Relaxed point defects in SrSb2 (P21/m)

Each is one defect in a periodic cell, named by the atoms that it adds and removes. Nearby atoms may have rearranged, and its site needn't be the most stable one. Unless it was free, the lattice is the bulk crystal's, which may come from another functional.

One Sr vacancy (Sb48Sr23), relaxed in r2SCAN+rVV10:
71
Lattice="6.745 -8.5959 -8.9642 13.4901 0 -17.9285 28.2287 -17.1919 -17.7396" pbc="T T T"
Sb 44.149 -22.607 -40.002
Sr 41.676 -22.541 -37.612
Sb 39.199 -20.404 -36.657
Sb 39.318 -22.56 -34.693
Sb 39.375 -18.207 -34.695
Sr 36.877 -20.391 -33.802
Sr 36.86 -16.117 -33.833
Sb 34.41 -20.414 -31.412
Sb 34.421 -16.117 -31.429
Sb 32.497 -18.257 -31.091
Sb 32.497 -13.978 -31.091
Sb 37.354 -22.557 -31.013
Sb 37.404 -18.224 -31.038
Sr 30.033 -18.256 -28.732
Sr 30.033 -13.979 -28.732
Sr 34.926 -22.588 -28.558
Sr 34.931 -18.29 -28.647
Sb 27.558 -16.117 -27.86
Sb 27.557 -11.836 -27.853
Sb 32.454 -20.427 -27.693
Sb 32.491 -16.117 -27.719
Sb 27.658 -13.964 -25.854
Sb 27.647 -9.678 -25.857
Sb 22.648 -9.604 -25.808
Sb 32.63 -22.624 -25.73
Sb 32.573 -18.271 -25.729
Sr 25.231 -16.117 -24.875
Sr 25.198 -11.802 -24.895
Sr 25.211 -7.521 -24.901
Sr 30.132 -20.44 -24.838
Sr 30.113 -16.117 -24.826
Sb 17.882 -7.521 -22.748
Sb 22.67 -7.521 -22.642
Sb 22.741 -11.809 -22.507
Sb 27.665 -20.416 -22.448
Sb 27.671 -16.117 -22.419
Sb 20.823 -9.66 -22.171
Sb 20.823 -5.383 -22.171
Sb 25.754 -18.272 -22.105
Sb 25.754 -13.963 -22.105
Sb 30.609 -18.274 -22.049
Sr 18.326 -9.662 -19.847
Sr 18.326 -5.381 -19.847
Sr 23.273 -18.267 -19.738
Sr 23.273 -13.968 -19.738
Sr 28.181 -18.242 -19.594
Sb 20.81 -16.117 -18.869
Sb 20.812 -11.803 -18.888
Sb 15.899 -7.521 -18.873
Sb 25.712 -16.117 -18.758
Sb 15.928 -3.21 -18.823
Sb 20.902 -13.96 -16.893
Sb 15.995 -9.671 -16.871
Sb 20.913 -9.675 -16.89
Sb 15.995 -5.372 -16.871
Sr 13.544 -7.521 -15.969
Sr 13.537 -3.167 -15.972
Sr 18.453 -11.837 -15.93
Sb 11.041 -7.521 -13.61
Sb 11.052 -3.221 -13.616
Sb 15.996 -11.829 -13.543
Sb 15.995 -7.521 -13.545
Sb 14.083 -9.678 -13.206
Sb 14.083 -5.365 -13.206
Sr 11.586 -9.671 -10.846
Sr 11.586 -5.372 -10.846
Sb 9.18 -7.521 -9.882
Sb 9.183 -3.237 -9.859
Sb 9.157 -5.439 -7.879
Sr 6.792 -3.28 -7.008
Sb 4.307 -3.226 -4.652
